FrKScAgCl6 (F-43m)

FrKScAgCl6 was derived from Fr2ScAgCl6 (Fm-3m; itself a constructed crystal) by replacing 50% of the Fr by K in an ordered pattern.

How was it computed?
Structure relaxed by HSE06 in the program VASP. Relaxed separately: r2SCAN (VASP), the machine-learned potential PET-MAD-S 1.6 and MS1 (VASP).

Computing times, on virtual CPUs of a shared Intel Xeon server
Method | k-points | One run
HSE06 (VASP) | 2×2×2 | 6.3 min on 2 CPUs
r2SCAN (VASP) | 4×4×4 | 3.3 min on 1 CPU
MS1 (VASP) | 4×4×4 | 2.9 min on 1 CPU
TPSS (VASP) | 4×4×4 | 3.8 min on 1 CPU
r2SCANh (VASP) | 2×2×2 | 2.3 min on 8 CPUs
PET-MAD-S 1.6 | n/a | under 1 s on 1 CPU
One run is the wall time to compute the 10-atom cell from scratch, at fixed geometry with those k-points, plus any analysis of its bands, orbitals and charges, which differs between methods. Semilocal runs correct the energies, forces and stresses of HSE06 (VASP) and r2SCANh (VASP) for a coarse k-mesh, and a single run's time leaves them out.

MS1 is a meta-GGA “made simple”, with one fitted parameter. MS1 typically makes a semiconductor's gap 0.6 eV too narrow. The HSE06 k-mesh is coarse, which can put its gap about 0.05 eV off.

Where are the atoms?
The crystal is cubic, F-43m (No. 216), with a = 10.501 Å. Its sites are Cl 24f (0, 0, 0.2626); Sc 4b (0, 0, 1/2); Ag 4a (0, 0, 0); K 4d (1/4, 1/4, 3/4); Fr 4c (1/4, 1/4, 1/4). Sc has 6 Cl at 2.49 Å; Ag has 6 Cl at 2.76 Å.

What does the calculation predict?
Property | HSE06 | r2SCAN | PET-MAD-S 1.6 | MS1
Band gap (eV) | 4.96 | 3.60 | n/a | 3.70
Formation energy (eV/atom) | −1.898 | −2.031 | −2.073 | −1.859
Volume per atom (Å³) | 28.95 | 28.29 | 28.18 | 29.25
Bulk modulus (GPa) | n/a | n/a | 32 | n/a
Harmonic-mean electron mass (m_e) | n/a | n/a | n/a | 0.589
Harmonic-mean hole mass (m_e) | n/a | 0.95 | n/a | 1.04

In HSE06 the gap is indirect; the valence edge is mainly Cl p and Ag d; the conduction edge is mainly Sc d and Ag s.

What is known of its stability?
At 0 K, HSE06 finds a vibration that is very soft or unstable.